Relaxed structures from a DFT study of the reaction Y* + MoF6(g) → [1 Mo in Y's place, with 3 F adsorbed]* + YF3(g) at a top Y atom (originally bonded to 5 O) on bare bixbyite Y2O3(111)

They can include metastable forms and reference structures, such as a clean host or a free molecule. Learned potentials proposed many of the starting structures, and made any amorphous part.

A slab (F3MoO72Y47), relaxed in r2SCAN+rVV10 with the first 40 atoms held:
123
Lattice="14.9658 0 0 -7.4829 12.9608 0 0 0 27.5" pbc="T T F"
O -0.028 6.558 6
O -1.793 9.699 6
O 1.81 9.658 6
O 3.585 6.307 6.317
O -3.818 6.697 6.316
O 0.222 12.912 6.317
O 9.199 3.11 6.449
O 7.665 6.412 6.45
O 10.955 0.029 6.457
O 5.573 3.434 6.451
O 2.027 3.454 6.459
O 9.457 9.473 6.458
Y -0.003 8.639 6.75
Y 7.278 2.026 6.811
Y 9.565 5.29 6.811
Y 5.596 5.64 6.811
Y -1.866 5.791 6.893
Y 3.394 8.45 6.894
Y -1.538 11.675 6.894
Y 11.103 2.109 7.04
Y 3.754 2.286 7.041
Y 1.62 5.534 7.039
Y 7.582 8.562 7.041
Y -3.504 8.785 7.039
Y 1.873 11.597 7.039
Y 0.318 2.337 7.259
Y -5.621 11.512 7.259
Y 5.294 12.068 7.259
O 1.976 0.774 7.368
O 13.301 1.325 7.368
O 7.161 10.857 7.368
O 5.379 0.816 7.641
O 11.563 4.25 7.64
O 5.496 7.889 7.642
O -0.355 4.382 7.806
O 3.86 10.463 7.805
O -3.515 11.071 7.805
O -1.696 7.598 8.076
O 1.743 7.694 8.076
O -0.058 10.624 8.076
O 7.57 2.298 8.975
O 5.681 5.267 8.966
O 9.219 5.366 9.009
O 10.976 1.954 9.22
O 3.649 2.469 9.216
O 7.81 8.553 9.227
O 2.016 5.122 9.336
O 2.027 12.127 9.335
O 0.254 2.082 9.446
O -4.052 8.636 9.375
O -5.81 11.674 9.441
O 5.522 12.157 9.453
Y 5.584 1.298 9.835
Y 11.075 4.223 9.795
Y 5.803 7.465 9.831
Y 2.122 0.897 9.886
Y 13.099 1.394 9.887
Y 7.199 10.659 9.877
Y 0.018 4.316 9.997
Y 7.417 4.348 9.96
Y -3.755 10.793 10.014
Y 3.739 10.789 10.001
Y 9.092 1.13 10.123
Y 3.929 4.477 10.193
Y 1.836 7.264 10.217
Y -2.072 7.744 10.213
Y 0.253 10.881 10.218
Y 9.39 7.284 10.256
O -0.24 6.465 10.608
O 1.985 9.492 10.593
O -1.745 9.939 10.623
O 4.036 0.003 10.692
O -2.019 3.515 10.661
O 5.445 9.464 10.684
O 7.203 0.038 10.867
O 11.36 6.195 10.882
O 3.936 6.7 10.862
O 5.829 3.198 11.075
O 7.346 6.322 11.054
O 9.283 3.389 11.165
O 1.684 1.097 12.025
O 7.57 10.923 12.012
O 12.979 1.021 12.067
O 0.268 4.139 12.186
O -4.044 10.59 12.188
O 3.643 11.176 12.181
O 9.485 1.018 12.264
O 3.453 4.268 12.294
O 9.469 7.639 12.43
O 1.628 7.468 12.533
O -1.775 7.816 12.554
O 0.207 10.648 12.582
Y 2.176 9.607 12.823
Y -1.623 3.147 12.94
Y -0.153 6.207 12.861
Y -2.016 10.039 12.87
Mo 9.295 2.977 12.995
Y 5.625 9.96 12.991
Y -4.002 12.867 13.007
Y 3.608 6.453 13.112
Y -3.549 6.698 13.092
Y 0.094 12.781 13.083
Y 5.306 3.392 13.179
Y 7.544 6.611 13.201
Y 11.396 0.022 13.29
Y 1.824 2.975 13.316
Y 9.133 9.863 13.294
Y 7.463 12.953 13.285
O 9.139 4.725 13.458
O 3.989 8.573 13.53
O -1.926 12.183 13.527
O 7.695 2.369 13.612
O -2.056 5.204 13.582
O 5.653 5.513 13.617
O 10.884 2.586 13.726
O 7.248 8.645 13.737
O 3.808 1.983 13.797
O -0.078 2.086 14.039
O 5.631 11.915 14.031
O -5.708 11.919 14.053
F 1.785 5.295 14.195
F -3.714 8.762 14.216
F 1.954 12.109 14.264

A slab (F3MoO72Y47), relaxed in r2SCAN+rVV10 with the first 40 atoms held:
123
Lattice="14.9658 0 0 -7.4829 12.9608 0 0 0 27.5" pbc="T T F"
O -0.028 6.558 6
O -1.793 9.699 6
O 1.81 9.658 6
O 3.585 6.307 6.317
O -3.818 6.697 6.316
O 0.222 12.912 6.317
O 9.199 3.11 6.449
O 7.665 6.412 6.45
O 10.955 0.029 6.457
O 5.573 3.434 6.451
O 2.027 3.454 6.459
O 9.457 9.473 6.458
Y -0.003 8.639 6.75
Y 7.278 2.026 6.811
Y 9.565 5.29 6.811
Y 5.596 5.64 6.811
Y -1.866 5.791 6.893
Y 3.394 8.45 6.894
Y -1.538 11.675 6.894
Y 11.103 2.109 7.04
Y 3.754 2.286 7.041
Y 1.62 5.534 7.039
Y 7.582 8.562 7.041
Y -3.504 8.785 7.039
Y 1.873 11.597 7.039
Y 0.318 2.337 7.259
Y -5.621 11.512 7.259
Y 5.294 12.068 7.259
O 1.976 0.774 7.368
O 13.301 1.325 7.368
O 7.161 10.857 7.368
O 5.379 0.816 7.641
O 11.563 4.25 7.64
O 5.496 7.889 7.642
O -0.355 4.382 7.806
O 3.86 10.463 7.805
O -3.515 11.071 7.805
O -1.696 7.598 8.076
O 1.743 7.694 8.076
O -0.058 10.624 8.076
O 7.546 2.304 8.963
O 5.687 5.276 8.982
O 9.207 5.346 8.986
O 10.994 1.926 9.199
O 3.648 2.474 9.221
O 7.802 8.568 9.213
O 2.033 12.112 9.314
O 2 5.132 9.356
O -4.041 8.651 9.352
O -5.802 11.666 9.449
O 5.515 12.16 9.442
O 0.261 2.094 9.45
Y 5.586 1.309 9.835
Y 11.057 4.202 9.78
Y 7.182 10.667 9.835
Y 2.127 0.905 9.895
Y 13.108 1.395 9.879
Y 5.825 7.456 9.859
Y 0 4.33 10.008
Y 7.433 4.363 9.997
Y -3.758 10.791 10.025
Y 3.744 10.788 9.996
Y 9.087 1.134 10.061
Y 3.932 4.488 10.199
Y 1.82 7.263 10.229
Y 9.379 7.297 10.205
Y -2.131 7.729 10.233
Y 0.289 10.894 10.191
O 1.996 9.485 10.587
O -1.713 9.926 10.601
O -2.023 3.51 10.658
O -0.293 6.499 10.661
O 5.448 9.473 10.675
O -3.442 12.95 10.7
O 7.213 0.048 10.85
O 11.322 6.154 10.854
O 3.929 6.716 10.865
O 5.831 3.199 11.085
O 9.291 3.295 11.061
O 7.404 6.334 11.09
O 1.716 1.138 12.028
O 7.533 11.012 11.961
O 13.023 1.016 12.059
O 9.53 1.005 12.197
O 0.278 4.181 12.196
O 3.639 11.185 12.182
O 3.49 4.303 12.31
O 9.541 7.868 12.274
O -3.967 10.572 12.266
O 1.607 7.471 12.551
O 0.266 10.699 12.556
O -1.983 7.863 12.736
Y 2.189 9.595 12.811
Y -1.888 10.1 12.781
Mo 9.371 2.913 12.919
Y -1.603 3.141 12.931
Y -0.214 6.235 12.895
Y 5.597 9.989 12.971
Y -3.97 12.897 13.022
Y 3.65 6.468 13.121
Y 11.22 6.48 13.099
Y 0.13 12.837 13.07
Y 5.347 3.444 13.19
O 9.35 4.694 13.171
Y 9.023 9.948 13.155
Y -0.018 0.044 13.28
Y 11.421 0.04 13.291
Y 1.853 3.018 13.325
Y 7.72 6.685 13.314
O 3.989 8.594 13.537
O -1.874 12.222 13.526
O 7.771 2.398 13.597
O -2.076 5.168 13.558
O 5.735 5.564 13.611
O 10.944 2.518 13.697
O 7.235 8.712 13.671
O 3.844 2.016 13.801
O -0.048 2.117 14.045
O 5.644 11.936 14.031
O -5.705 11.954 14.019
F 1.819 5.302 14.213
F 1.961 12.225 14.285
F 9.635 6.842 14.662
